Relaxed structures from a DFT study of these cases:
- an O vacancy near the interface of amorphous SiO2 on amorphous InGaZnO4
- an O vacancy with 2 N in place of 2 O beside it near the interface of amorphous SiO2 on amorphous InGaZnO4

They can include metastable forms and reference structures, such as a clean host or a free molecule. Learned potentials proposed many of the starting structures, and made any amorphous part.

A periodic cell (Ga20In20N2O147Si35Zn20, charge -2), relaxed in r2SCAN:
244
Lattice="11 0 0 0 11 0 0 0 26.3236" pbc="T T T"
O 4.783 10.305 0.017
Si 9.325 10.057 0.082
O 7.633 9.963 0.153
O 9.77 0.542 0.349
O 6.723 1.878 0.351
O 4.646 3.749 0.547
O 1.565 7.478 0.53
Zn 8.841 2.125 0.611
Zn 0.478 5.776 0.594
Ga 6.292 0.152 0.74
O 2.173 2.503 0.721
O 2.15 10.457 0.811
In 5.433 5.787 0.97
O 9.578 6.018 1.001
O 6.713 7.428 1.126
O 10.014 9.035 1.161
Zn 2.994 3.879 2.002
In 8.691 7.553 1.96
Ga 0.928 8.704 1.958
In 1.927 1.006 2.221
O 9.027 3.204 2.172
O 1.07 4.723 2.182
O 6.069 10.767 2.49
O 4.301 5.382 2.677
Ga 10.676 3.607 2.845
Zn 4.627 9.385 2.765
O 2.686 8.457 2.866
O 5.997 2.813 3.136
O 10.918 7.476 3.102
O 0.757 10.262 3.132
O 0.429 2.002 3.296
O 3.148 2.511 3.433
O 3.524 10.919 3.357
Zn 7.872 2.496 3.539
O 8.17 8.556 3.682
Ga 5.573 4.479 3.791
Zn 3.662 6.98 3.753
O 7.023 5.616 3.861
Zn 0.781 5.904 3.936
Zn 7.405 10.285 3.908
In 5.046 1.204 4.059
O 5.136 8.187 4.239
Ga 2.239 9.864 4.208
O 8.565 0.805 4.255
O 10.32 4.564 4.428
In 10.652 0.599 4.669
O 2.409 6.159 4.924
Zn 6.812 7.383 4.873
In 9.935 8.158 4.86
Ga 2.586 2.219 5.191
O 6.125 10.841 5.283
O 1.781 0.562 5.421
O 4.784 4.585 5.437
In 8.367 4.946 5.41
O 7.328 3.123 5.507
O 2.721 9.017 5.739
O 10.696 9.806 5.739
O 8.536 6.962 5.841
O 4.261 1.869 5.965
Zn 5.023 9.28 6.014
O 1.826 3.618 6.099
O 0.197 6.977 6.137
Zn 10.895 3.682 6.229
O 10.137 1.884 6.278
Ga 3.144 4.99 6.283
In 7.95 1.25 6.418
Ga 1.895 7.553 6.543
Ga 5.594 3.514 6.786
O 6.19 7.885 6.924
O 9.521 4.732 7.209
O 8.242 10.386 7.286
In 2.125 10.521 7.307
O 3.055 6.435 7.428
O 6.209 1.907 7.632
O 6.666 4.872 7.626
Ga 10.082 6.538 7.609
Zn 10.114 9.815 7.63
O 4.287 10.174 7.629
Ga 4.65 0.976 7.808
O 3.943 3.976 7.787
Ga 7.562 8.745 7.813
O 9.282 8.091 8.241
O 1.595 8.629 8.197
Zn 10.502 1.707 8.27
Zn 5.599 6.461 8.35
O 0.406 0.026 8.385
O 2.885 1.314 8.414
O 8.587 2.12 8.475
Ga 2.551 3.134 8.625
Ga 8 3.954 8.621
O 0.696 3.235 8.803
O 0.461 6.082 8.803
In 2.322 6.976 9.437
O 4.439 7.578 9.487
O 6.911 9.063 9.517
O 5.265 0.668 9.733
Ga 7.06 1.414 9.666
Ga 10.829 4.615 9.733
O 9.01 5.057 9.715
In 4.87 9.565 9.802
O 6.832 3.224 9.986
Zn 0.94 9.626 9.978
O 3.293 3.132 10.386
O 6.159 5.815 10.583
O 2.898 10.091 10.671
O 10.3 10.323 10.681
In 3.022 1.122 10.819
Zn 5.154 3.856 10.781
O 3.294 5.751 10.829
In 8.451 9.381 10.88
O 7.935 0.571 11.043
O 1.382 8.043 11.139
Ga 7.982 5.723 11.238
O 9.684 2.71 11.364
O 0.586 4.934 11.366
Ga 4.759 6.743 11.373
O 8.862 7.334 11.449
Ga 10.331 0.986 11.546
Zn 2.394 4.287 11.699
O 1.141 1.498 11.754
O 4.807 8.551 12.003
In 7.746 3.314 12.161
In 0.216 6.88 12.43
N 5.628 2.89 12.492
Zn 10.472 3.994 12.701
In 2.717 9.035 12.686
O 7.616 9.401 12.822
O 3.524 1.097 12.886
Zn 7.842 0.383 13.115
O 9.901 0.184 13.238
O 4.559 5.967 13.242
O 5.89 0.168 13.399
Si 5.011 1.545 13.443
Zn 8.559 7.683 13.453
O 10.364 8.528 13.487
Ga 5.856 9.19 13.494
O 2.523 4.375 13.603
N 9.914 5.688 13.558
O 2.143 7.109 13.563
O 1.321 10.312 13.745
In 1.655 1.563 13.85
O 8.202 2.161 14
Si 3.082 5.856 13.982
Si 10.728 9.996 13.991
O 10.85 2.684 14.096
In 5.356 4.126 14.252
O 6.738 7.707 14.428
O 4.138 9.25 14.472
O 4.851 2.21 14.9
Si 9.468 2.563 14.957
Si 9.729 5.491 15.208
O 6.482 5.213 15.464
O 9.15 4.016 15.595
O 3.438 5.836 15.59
O 10.276 10.065 15.562
Si 7.041 6.682 15.662
O 1.992 1.955 15.804
O 8.677 6.626 15.77
Si 4.081 9.709 16.038
O 0.1 5.65 16.087
O 9.699 1.544 16.194
O 5.415 10.584 16.273
O 2.764 10.537 16.448
Si 9.489 0.002 16.605
O 7.897 10.737 16.636
Si 2.457 1.043 17.01
O 4.461 3.864 16.969
Si 3.551 5.192 17.067
O 6.533 7.318 17.062
O 4.167 8.482 17.083
Si 6.495 0.224 17.264
O 6.325 1.836 17.353
Si 0.563 5.47 17.597
O 2.076 4.88 17.663
Si 4.965 2.593 17.829
O 3.769 1.523 17.856
Si 5.18 7.526 17.892
O 4.339 6.163 18.103
O 10.05 10.713 18.096
O 1.327 0.998 18.175
O 0.561 6.957 18.266
O 10.573 4.52 18.474
O 6.33 10.658 18.785
Si 10.984 0.692 18.976
O 10.099 2.022 19.265
O 5.305 3.136 19.333
O 5.679 8.149 19.318
O 2.557 8.11 19.609
Si 10.345 3.537 19.732
Si 1.116 7.366 19.706
Si 5.787 9.662 19.918
O 0.356 0.008 20.39
O 4.263 9.98 20.395
O 3.116 4.037 20.453
O 0.112 8.382 20.471
Si 4.702 3.853 20.627
O 1.307 6.033 20.591
O 0.654 3.506 20.675
O 9.108 4.05 20.672
O 5.291 5.35 20.853
Si 3.283 8.799 20.889
Si 1.756 4.579 21.101
Si 0.573 9.706 21.299
O 6.668 9.79 21.263
O 4.027 7.624 21.737
O 2.118 9.501 21.762
O 4.987 2.977 21.958
Si 5.011 6.384 22.063
Si 8.823 3.93 22.259
O 6.465 6.955 22.426
O 7.55 2.98 22.525
O 1.898 4.717 22.7
O 10.747 9.861 22.656
O 8.883 8.024 22.814
Si 6.697 10.344 22.803
O 6.026 0.814 22.913
Si 6.099 2.417 22.983
O 10.158 3.407 23.003
O 8.527 5.388 22.957
O 8.275 10.583 23.129
Si 7.851 6.853 23.205
O 4.368 5.529 23.308
Si 9.396 9.46 23.398
O 6.043 9.321 23.843
Si 2.917 5.051 23.898
O 5.765 2.923 24.486
Si 10.573 3.432 24.578
O 2.388 6.345 24.732
O 0.745 2.346 24.814
O 2.971 3.684 24.775
O 7.599 6.892 24.813
O 9.697 9.376 24.972
O 3.002 0.919 25.102
O 2.849 9.076 25.085
O 10.913 4.927 25.16
O 9.144 3.164 25.335
Si 2.253 2.359 25.433
In 8.714 5.257 25.666
Si 2.772 7.57 25.732
In 6.204 8.437 25.661
Si 3.179 10.478 25.892
Si 5.946 3.209 26.074
O 4.324 7.27 26.213
O 6.885 4.538 26.31

A periodic cell (Ga20In20N2O147Si35Zn20), relaxed in r2SCAN:
244
Lattice="11 0 0 0 11 0 0 0 26.3236" pbc="T T T"
O 6.88 4.559 0.014
O 4.781 10.312 0.003
Si 9.326 10.075 0.108
O 7.633 9.974 0.174
O 9.779 0.546 0.445
O 6.719 1.898 0.394
O 1.535 7.495 0.52
Zn 8.838 2.139 0.574
O 4.638 3.766 0.56
Zn 0.447 5.788 0.567
Ga 6.286 0.161 0.726
O 2.156 2.526 0.703
O 2.165 10.466 0.805
In 5.388 5.813 0.935
O 9.543 6.019 0.985
O 6.642 7.474 1.141
O 9.992 9.026 1.184
In 8.624 7.556 1.908
Ga 0.896 8.693 1.938
Zn 2.992 3.875 1.966
In 1.915 1.011 2.183
O 9.021 3.199 2.167
O 1.044 4.729 2.186
O 6.032 10.771 2.483
O 4.267 5.412 2.678
Zn 4.576 9.371 2.703
Ga 10.656 3.61 2.838
O 2.662 8.445 2.865
O 5.979 2.836 3.139
O 10.929 7.452 3.108
O 0.739 10.263 3.104
O 0.453 2.028 3.319
O 3.146 2.506 3.419
O 3.502 10.907 3.369
Zn 7.837 2.476 3.477
O 8.138 8.509 3.692
Ga 5.521 4.497 3.776
Zn 3.624 6.986 3.782
Zn 7.386 10.256 3.843
O 6.983 5.618 3.913
Zn 0.788 5.87 3.888
In 5.025 1.204 4.012
O 8.537 0.794 4.206
O 5.105 8.219 4.239
Ga 2.21 9.847 4.194
O 10.283 4.533 4.461
In 10.622 0.577 4.576
In 9.921 8.096 4.827
Zn 6.793 7.389 4.87
O 2.351 6.161 4.984
Ga 2.534 2.178 5.153
O 6.172 10.89 5.283
O 1.735 0.525 5.415
O 4.731 4.58 5.429
In 8.311 4.903 5.411
O 7.248 3.081 5.552
O 2.645 8.986 5.738
O 10.623 9.792 5.67
O 4.231 1.853 5.936
O 8.562 6.922 5.899
Zn 5.01 9.323 5.958
O 1.749 3.561 6.087
Zn 10.805 3.547 6.193
O 0.152 7.031 6.234
In 7.862 1.156 6.347
O 10.073 1.728 6.312
Ga 3.078 4.915 6.266
Ga 1.893 7.512 6.586
Ga 5.563 3.469 6.742
O 6.111 7.888 6.881
O 9.445 4.62 7.242
O 8.166 10.2 7.298
In 2.059 10.456 7.297
O 3.15 6.397 7.441
Zn 10.02 10.124 7.445
O 6.134 1.799 7.634
O 6.566 4.854 7.628
Ga 9.977 6.439 7.552
O 4.261 10.131 7.601
Ga 4.507 0.949 7.73
O 3.876 3.898 7.752
Ga 7.432 8.623 7.941
Zn 5.233 6.456 7.993
O 1.638 8.577 8.247
O 2.76 1.255 8.327
Zn 10.422 1.701 8.359
O 8.497 2.115 8.436
O 0.347 10.97 8.428
Ga 2.492 3.053 8.613
Ga 7.947 3.963 8.615
O 8.691 7.369 8.576
O 0.426 6.076 8.779
O 0.64 3.193 8.865
Ga 6.84 1.446 9.443
In 2.353 6.933 9.491
O 4.481 7.551 9.506
O 5.068 0.685 9.726
Ga 10.831 4.63 9.74
O 6.912 9.136 9.652
In 4.818 9.567 9.815
O 8.985 4.912 9.878
O 6.733 3.256 9.967
Zn 0.899 9.63 10.042
Ga 8.159 6.573 10.277
O 3.264 3.064 10.351
O 2.857 10.087 10.734
Zn 5.077 3.888 10.817
O 3.552 5.59 10.754
O 10.363 10.546 10.822
O 7.668 0.712 10.915
In 3.077 1.099 10.934
O 6.517 6.015 10.853
In 8.437 9.74 11.039
O 1.4 7.994 11.122
O 0.56 4.983 11.388
Ga 4.922 6.752 11.367
O 9.095 7.675 11.371
O 9.693 2.675 11.486
Zn 2.348 4.279 11.591
Ga 10.582 1.07 11.865
O 1.282 1.743 11.937
In 7.699 2.588 11.938
O 4.828 8.557 12.021
N 5.731 2.961 12.523
In 0.172 6.94 12.458
Zn 10.297 4.116 12.701
In 2.736 8.98 12.737
O 3.605 1.209 12.971
O 7.66 9.487 12.976
O 4.587 5.866 13.212
O 9.939 0.181 13.411
Zn 8.555 7.635 13.394
O 5.967 0.25 13.524
Si 5.086 1.624 13.523
O 2.502 4.271 13.526
N 9.722 5.782 13.539
O 2.17 6.982 13.499
Ga 5.857 9.197 13.526
O 10.377 8.518 13.635
O 1.387 10.245 13.699
Zn 7.927 0.225 13.912
In 1.903 2.158 13.977
Si 3.116 5.745 13.951
O 8.234 2.167 14.106
O 10.851 2.833 14.101
Si 10.846 9.978 14.102
In 5.635 4.214 14.266
O 6.728 7.654 14.353
O 4.17 9.256 14.485
O 4.892 2.378 14.927
Si 9.516 2.652 15.02
Si 9.68 5.58 15.232
O 3.46 5.707 15.54
O 9.124 4.098 15.628
O 6.478 5.304 15.655
Si 7.043 6.789 15.704
O 10.427 10.114 15.684
O 8.673 6.723 15.837
O 2.018 2.162 15.973
O 0.097 5.724 16.037
Si 4.082 9.784 16.038
O 9.819 1.623 16.229
O 5.458 10.606 16.251
O 2.79 10.684 16.345
O 7.946 10.872 16.425
Si 9.566 0.082 16.636
O 6.49 7.555 17.005
Si 2.466 1.111 17.078
O 4.46 3.854 17.093
Si 3.566 5.183 17.073
O 4.095 8.592 17.122
Si 6.553 0.245 17.228
O 6.334 1.843 17.382
O 2.066 4.944 17.636
Si 0.566 5.563 17.568
Si 4.986 2.586 17.928
Si 5.143 7.623 17.883
O 3.787 1.507 17.953
O 4.357 6.226 18.027
O 1.301 0.935 18.191
O 0.61 7.052 18.225
O 9.94 10.809 18.175
O 10.553 4.639 18.448
O 6.487 10.601 18.717
Si 10.948 0.761 19.027
O 10.116 2.134 19.239
O 5.674 8.172 19.323
O 5.368 3.109 19.423
O 2.618 8.206 19.577
Si 10.336 3.652 19.711
Si 1.183 7.451 19.669
Si 5.863 9.69 19.898
O 3.125 4.028 20.415
O 0.177 8.456 20.446
O 4.346 10.065 20.358
O 0.285 0.097 20.454
O 1.403 6.109 20.534
O 0.645 3.615 20.645
Si 4.705 3.877 20.664
O 9.101 4.147 20.667
O 5.252 5.395 20.857
Si 3.339 8.901 20.859
Si 1.789 4.643 21.059
O 6.74 9.826 21.242
Si 0.606 9.772 21.306
O 4.056 7.717 21.728
O 2.173 9.63 21.709
O 4.959 3.04 22.026
Si 5.009 6.452 22.056
Si 8.822 3.985 22.252
O 6.483 6.988 22.403
O 7.541 3.046 22.51
O 1.928 4.769 22.66
O 10.812 9.842 22.692
O 8.901 8.053 22.849
Si 6.751 10.386 22.782
O 6.069 0.853 22.883
Si 6.109 2.454 22.991
O 10.156 3.437 22.982
O 8.534 5.422 23.012
O 8.328 10.622 23.124
Si 7.849 6.897 23.216
O 4.37 5.616 23.322
Si 9.436 9.49 23.413
O 6.083 9.369 23.823
Si 2.921 5.093 23.878
O 5.789 2.923 24.513
Si 10.567 3.443 24.554
O 2.353 6.363 24.729
O 0.743 2.362 24.794
O 2.968 3.72 24.759
O 7.566 6.928 24.825
O 9.719 9.427 24.996
O 3.006 0.947 25.096
O 2.829 9.1 25.068
O 10.897 4.934 25.155
O 9.135 3.165 25.309
Si 2.253 2.389 25.406
In 8.696 5.266 25.619
In 6.178 8.466 25.632
Si 2.74 7.595 25.712
Si 3.175 10.498 25.868
Si 5.949 3.225 26.092
O 4.292 7.301 26.203

A periodic cell (Ga20In20N2O147Si35Zn20, charge +1, net moment 1 μB), relaxed in r2SCAN:
244
Lattice="11 0 0 0 11 0 0 0 26.3236" pbc="T T T"
Si 9.33 10.086 0.104
O 4.772 10.307 0.075
O 7.638 9.982 0.203
O 9.798 0.557 0.404
O 6.744 1.904 0.429
O 1.573 7.5 0.521
Zn 8.877 2.151 0.557
O 4.66 3.762 0.585
Zn 0.483 5.802 0.557
O 2.176 2.529 0.73
Ga 6.295 0.169 0.755
O 2.127 10.44 0.841
In 5.419 5.809 0.93
O 9.579 6.054 0.96
O 6.649 7.485 1.155
O 10.025 9.062 1.185
In 8.648 7.58 1.873
Ga 0.941 8.743 1.895
Zn 3.035 3.893 1.986
O 9.096 3.29 2.094
In 1.948 1.032 2.205
O 1.117 4.774 2.18
O 6.072 10.804 2.525
O 4.336 5.429 2.7
Zn 4.654 9.392 2.727
Ga 10.729 3.654 2.811
O 2.757 8.471 2.842
O 10.992 7.51 3.086
O 6.013 2.862 3.181
O 0.742 10.243 3.183
O 0.472 2.046 3.29
Zn 7.879 2.557 3.346
O 3.177 2.529 3.445
O 3.546 10.946 3.377
O 8.163 8.561 3.633
Ga 5.591 4.533 3.807
Zn 3.708 7.01 3.766
Zn 7.503 10.34 3.826
O 7.057 5.646 3.902
Zn 0.848 5.947 3.884
O 8.556 0.944 4.147
In 5.079 1.224 4.062
Ga 2.28 9.845 4.151
O 5.169 8.255 4.315
O 10.367 4.59 4.424
In 10.63 0.651 4.603
Zn 6.891 7.43 4.822
In 9.971 8.242 4.756
O 2.444 6.182 4.973
Ga 2.549 2.184 5.163
O 6.314 10.931 5.325
O 1.683 0.558 5.439
In 8.431 4.939 5.384
O 4.813 4.597 5.467
O 7.288 3.202 5.624
O 2.634 9.066 5.73
O 9.982 10.018 5.736
O 8.64 6.962 5.83
O 4.205 1.776 5.96
Zn 5.16 9.38 5.994
O 1.823 3.596 6.107
O 0.265 7.184 6.079
Zn 10.892 3.695 6.201
In 7.941 1.248 6.311
O 10.103 1.902 6.254
Ga 3.154 4.94 6.265
Ga 2.001 7.545 6.524
Ga 5.665 3.552 6.804
O 6.257 7.994 6.998
O 9.591 4.803 7.248
In 2.09 10.533 7.293
O 3.228 6.449 7.425
Ga 10.063 6.661 7.403
O 6.177 1.88 7.618
O 4.261 10.14 7.569
Ga 4.595 0.954 7.749
Zn 9.936 9.976 7.663
O 3.931 3.938 7.771
O 6.572 4.924 7.787
Zn 5.29 6.525 7.994
O 7.894 10.615 7.97
Ga 7.554 8.733 8.06
Zn 10.514 1.771 8.239
O 9.327 8.184 8.197
O 1.708 8.64 8.232
O 0.345 0.024 8.391
O 8.616 2.235 8.416
O 2.848 1.286 8.452
Ga 2.55 3.119 8.627
Ga 7.891 3.961 8.742
O 0.449 6.208 8.693
O 0.691 3.288 8.84
Ga 7.128 1.157 9.248
In 2.318 6.984 9.445
O 4.52 7.516 9.544
O 5.267 0.5 9.645
Ga 10.752 4.77 9.552
O 8.872 5.168 9.798
In 4.729 9.514 9.786
O 7.203 8.332 9.886
Zn 0.919 9.607 9.937
O 6.83 3.018 10.014
O 3.338 3.106 10.398
Ga 7.813 6.556 10.572
O 2.833 10.081 10.693
In 2.991 1.106 10.846
Zn 5.221 3.741 10.83
O 3.254 5.735 10.817
O 7.733 0.454 10.868
O 10.401 10.365 10.86
O 6.264 5.703 11.055
O 1.342 8.021 11.136
In 8.518 9.539 11.143
O 0.432 4.935 11.271
Ga 4.734 6.663 11.446
O 9.607 2.486 11.475
Zn 2.253 4.266 11.56
O 8.987 7.392 11.708
Ga 10.556 0.921 11.852
O 1.219 1.714 11.916
In 7.62 2.275 11.943
O 4.747 8.497 12.038
In 0.135 6.879 12.385
N 5.694 2.79 12.552
Zn 10.388 3.851 12.561
In 2.652 8.96 12.727
O 3.53 1.021 12.882
O 7.598 9.461 13.055
O 4.444 5.748 13.241
O 9.877 0.062 13.416
Si 4.966 1.494 13.494
O 2.33 4.213 13.519
O 2.068 6.938 13.524
Ga 5.742 9.169 13.536
O 5.902 0.165 13.576
N 10.045 5.455 13.59
Zn 8.514 7.837 13.671
O 10.395 8.415 13.706
O 1.341 10.229 13.74
In 1.907 2.038 13.983
Si 2.969 5.673 13.977
Zn 7.857 0.144 14.08
O 10.818 2.722 14.113
Si 10.816 9.911 14.144
O 8.192 2.073 14.151
In 5.461 4.081 14.237
O 6.548 7.616 14.375
O 4.065 9.218 14.492
O 4.6 2.276 14.858
Si 9.487 2.549 15.038
Si 9.705 5.422 15.28
O 6.455 5.148 15.545
O 8.604 6.633 15.468
O 3.346 5.623 15.562
Si 6.931 6.651 15.62
O 9.099 3.99 15.688
O 10.366 10.024 15.719
O 1.907 1.997 15.981
O 0.035 5.696 16.135
Si 4.04 9.689 16.062
O 5.411 10.534 16.245
O 9.803 1.541 16.256
O 7.9 10.823 16.392
O 2.744 10.544 16.455
Si 9.526 0.011 16.673
O 6.551 7.315 17.031
Si 2.398 1 17.119
O 4.405 3.775 17.056
Si 3.513 5.108 17.094
O 4.167 8.454 17.083
Si 6.5 0.187 17.219
O 6.26 1.782 17.344
O 2.027 4.872 17.693
Si 0.537 5.505 17.66
Si 4.922 2.523 17.93
Si 5.186 7.496 17.89
O 3.722 1.449 17.966
O 4.348 6.126 18.037
O 1.239 0.842 18.237
O 9.863 10.746 18.216
O 0.574 7 18.282
O 10.508 4.574 18.492
O 6.488 10.54 18.699
Si 10.884 0.692 19.075
O 10.065 2.073 19.275
O 5.721 8.098 19.301
O 5.328 3.067 19.406
O 2.604 8.137 19.586
Si 1.169 7.394 19.721
Si 10.307 3.585 19.761
Si 5.872 9.621 19.884
O 4.346 9.994 20.303
O 3.114 3.974 20.445
O 0.218 0.036 20.501
O 0.174 8.4 20.501
O 1.384 6.04 20.563
O 0.639 3.543 20.66
Si 4.699 3.836 20.671
O 9.083 4.108 20.704
O 5.245 5.357 20.842
Si 3.338 8.855 20.85
Si 1.775 4.575 21.093
O 6.73 9.777 21.234
Si 0.605 9.725 21.348
O 4.066 7.683 21.721
O 2.187 9.611 21.696
O 4.983 3.007 22.027
Si 5.012 6.41 22.051
Si 8.825 3.955 22.295
O 6.485 6.942 22.402
O 7.554 3.009 22.561
O 1.913 4.711 22.691
O 8.898 8.021 22.843
O 10.846 9.781 22.751
Si 6.763 10.355 22.771
O 6.076 0.818 22.872
Si 6.115 2.416 23.01
O 10.184 3.425 22.988
O 8.536 5.394 23.05
O 8.346 10.591 23.082
Si 7.845 6.872 23.228
O 4.365 5.574 23.309
Si 9.435 9.452 23.416
O 6.103 9.349 23.828
Si 2.921 5.068 23.89
O 5.776 2.868 24.534
Si 10.593 3.438 24.561
O 2.367 6.359 24.72
O 0.76 2.351 24.816
O 2.986 3.709 24.79
O 7.564 6.92 24.836
O 9.675 9.392 25.004
O 3.01 0.93 25.148
O 2.85 9.1 25.088
O 10.928 4.925 25.164
O 9.147 3.17 25.292
Si 2.265 2.381 25.435
In 8.72 5.262 25.62
In 6.193 8.464 25.642
Si 2.769 7.583 25.706
Si 3.171 10.483 25.914
Si 5.961 3.215 26.103
O 4.322 7.281 26.181
O 6.894 4.553 26.318

A periodic cell (Ga20In20N2O147Si35Zn20, charge +2), relaxed in r2SCAN:
244
Lattice="11 0 0 0 11 0 0 0 26.3236" pbc="T T T"
O 6.899 4.557 0.025
Si 9.357 10.094 0.1
O 4.759 10.288 0.092
O 7.66 9.978 0.179
O 6.738 1.899 0.416
O 9.807 0.549 0.511
Zn 8.869 2.142 0.515
O 1.566 7.47 0.527
O 4.661 3.756 0.585
Zn 0.458 5.789 0.566
Ga 6.301 0.154 0.728
O 2.158 2.508 0.728
O 2.114 10.416 0.82
In 5.415 5.81 0.946
O 9.554 6.016 1.001
O 6.648 7.491 1.157
O 10.029 9.022 1.154
In 8.639 7.585 1.876
Ga 0.923 8.724 1.89
Zn 3.021 3.87 1.957
O 9.093 3.2 2.129
In 1.888 0.997 2.183
O 1.071 4.726 2.197
O 6.048 10.811 2.504
O 4.291 5.415 2.701
Zn 4.583 9.397 2.664
Ga 10.707 3.598 2.851
O 2.687 8.461 2.857
O 10.963 7.473 3.098
O 0.727 10.268 3.13
O 6.027 2.855 3.221
Zn 7.863 2.402 3.309
O 0.506 2.039 3.404
O 3.49 10.935 3.361
O 3.177 2.553 3.465
O 8.156 8.534 3.685
Ga 5.523 4.515 3.815
Zn 3.643 7.003 3.768
O 6.993 5.624 3.919
Zn 0.809 5.891 3.856
Zn 7.386 10.274 3.857
In 5.011 1.224 4.011
O 8.532 0.833 4.226
O 5.121 8.252 4.237
Ga 2.218 9.84 4.175
O 10.343 4.484 4.509
In 10.615 0.588 4.624
Zn 6.815 7.409 4.841
In 9.939 8.112 4.798
O 2.367 6.149 4.979
Ga 2.515 2.191 5.159
In 8.381 4.879 5.316
O 6.168 10.934 5.304
O 1.727 0.543 5.443
O 4.754 4.63 5.495
O 7.208 3.162 5.732
O 2.65 8.995 5.729
O 10.614 9.794 5.702
O 8.581 6.901 5.876
Zn 5.006 9.354 5.944
O 4.23 1.899 5.96
O 0.147 7.009 6.198
O 1.782 3.524 6.269
Zn 10.78 3.531 6.315
Ga 3.087 4.936 6.276
In 7.806 1.186 6.364
O 10.006 1.719 6.393
Ga 1.876 7.514 6.54
Ga 5.579 3.48 6.766
O 6.132 7.938 6.875
O 9.344 4.639 7.273
O 8.145 10.267 7.345
In 2.022 10.448 7.287
O 3.141 6.411 7.436
Ga 9.911 6.466 7.494
Zn 9.999 10.124 7.464
O 4.257 10.147 7.611
Ga 4.468 0.967 7.695
O 6.093 1.81 7.732
O 3.882 3.889 7.867
Zn 5.175 6.601 7.941
O 6.358 4.822 7.959
Ga 7.408 8.697 7.975
O 1.587 8.577 8.204
O 2.72 1.233 8.307
Zn 10.302 1.649 8.453
Ga 2.33 3.018 8.467
O 0.324 10.969 8.466
O 8.413 2.166 8.601
O 8.668 7.421 8.566
Ga 7.909 3.992 8.693
O 0.36 6.089 8.748
O 0.504 3.195 8.812
In 2.268 6.963 9.441
O 4.415 7.635 9.48
Ga 6.75 1.481 9.555
Zn 4.854 4.174 9.742
Ga 10.778 4.652 9.724
O 6.874 9.194 9.688
O 4.989 0.717 9.814
In 4.771 9.625 9.827
O 8.935 4.935 9.943
Zn 0.85 9.663 10.052
O 3.131 3.074 10.241
O 6.559 3.261 10.207
Ga 8.15 6.636 10.257
O 3.558 5.582 10.558
O 6.513 6.123 10.844
O 2.8 10.119 10.764
O 10.274 10.563 10.802
In 3.021 1.137 10.875
O 7.564 0.74 11.052
O 1.384 8.006 11.112
In 8.369 9.76 11.109
Ga 4.88 6.796 11.238
O 0.564 4.998 11.354
O 9.099 7.705 11.377
O 9.687 2.681 11.495
Zn 2.38 4.303 11.515
Ga 10.53 1.052 11.866
O 1.242 1.7 11.934
In 7.715 2.62 12.023
O 4.78 8.555 12.019
In 0.117 6.949 12.405
Zn 10.328 4.12 12.688
In 2.696 8.984 12.735
N 5.773 2.972 12.915
O 3.581 1.251 13.002
O 4.435 5.945 13.062
O 7.63 9.404 13.069
O 9.918 0.145 13.412
Zn 8.565 7.588 13.405
O 5.932 0.131 13.534
Si 5.08 1.457 13.47
O 2.441 4.261 13.461
N 9.708 5.766 13.53
O 2.067 6.992 13.543
Ga 5.822 9.046 13.549
O 10.387 8.503 13.642
O 1.382 10.268 13.72
In 1.791 2.115 13.944
Si 3.002 5.737 13.897
Zn 7.927 0.15 14.009
O 8.254 2.101 14.107
O 10.827 2.841 14.122
Si 10.842 9.961 14.114
In 5.606 4.706 14.22
O 6.676 7.474 14.357
O 4.151 9.179 14.511
O 5.5 2.57 14.602
Si 9.491 2.641 15.04
Si 9.715 5.564 15.226
O 3.613 5.585 15.423
O 9.112 4.098 15.621
O 10.424 10.101 15.691
O 6.593 5.27 15.796
Si 7.128 6.784 15.784
O 8.752 6.752 15.838
O 2.319 2.109 15.861
O 0.144 5.671 16.007
Si 4.076 9.711 16.069
O 9.81 1.609 16.237
O 5.433 10.589 16.228
O 2.782 10.596 16.409
O 7.937 10.842 16.39
Si 9.562 0.064 16.646
O 4.492 3.737 16.986
Si 3.646 5.104 17.011
O 6.57 7.604 17.038
Si 2.505 1.072 17.063
O 4.138 8.52 17.144
Si 6.545 0.184 17.229
O 6.316 1.782 17.365
O 2.136 4.926 17.535
Si 0.62 5.526 17.544
O 4.48 6.13 17.94
Si 5.203 7.572 17.908
O 1.233 1.022 18.049
O 3.79 1.461 17.997
Si 4.994 2.54 17.954
O 0.661 7.008 18.201
O 9.925 10.8 18.182
O 10.634 4.583 18.424
O 6.488 10.52 18.698
Si 10.955 0.771 18.995
O 10.101 2.119 19.254
O 5.377 3.138 19.404
O 5.697 8.102 19.359
O 2.65 8.117 19.592
Si 10.373 3.634 19.717
Si 1.188 7.413 19.668
Si 5.87 9.636 19.915
O 4.347 10.009 20.338
O 0.404 0.09 20.376
O 3.154 4.078 20.393
O 0.187 8.456 20.396
O 0.691 3.558 20.637
O 1.34 6.072 20.55
Si 4.727 3.898 20.667
O 9.149 4.172 20.66
O 5.303 5.402 20.868
Si 3.349 8.848 20.87
Si 1.799 4.622 21.067
Si 0.629 9.765 21.264
O 6.738 9.81 21.255
O 2.179 9.58 21.706
O 4.072 7.691 21.762
O 4.973 3.046 22.016
Si 5.041 6.438 22.086
Si 8.849 4.003 22.245
O 6.502 7 22.445
O 7.557 3.073 22.497
O 10.797 9.889 22.621
O 1.959 4.731 22.666
Si 6.749 10.399 22.79
O 6.077 0.87 22.861
O 8.923 8.076 22.862
Si 6.13 2.468 22.983
O 10.186 3.448 22.968
O 8.568 5.437 23.014
O 8.323 10.64 23.125
Si 7.885 6.91 23.229
O 4.401 5.58 23.337
Si 9.452 9.527 23.392
Si 2.949 5.06 23.886
O 6.07 9.408 23.852
O 5.814 2.919 24.516
Si 10.585 3.445 24.541
O 2.377 6.332 24.731
O 0.746 2.354 24.812
O 2.986 3.692 24.781
O 7.608 6.941 24.843
O 9.767 9.499 24.974
O 3.001 0.917 25.142
O 2.847 9.076 25.082
O 10.91 4.927 25.167
O 9.135 3.169 25.27
Si 2.255 2.368 25.423
In 8.717 5.266 25.622
In 6.194 8.454 25.628
Si 2.765 7.563 25.71
Si 3.163 10.465 25.9
Si 5.967 3.224 26.095
O 4.319 7.278 26.2
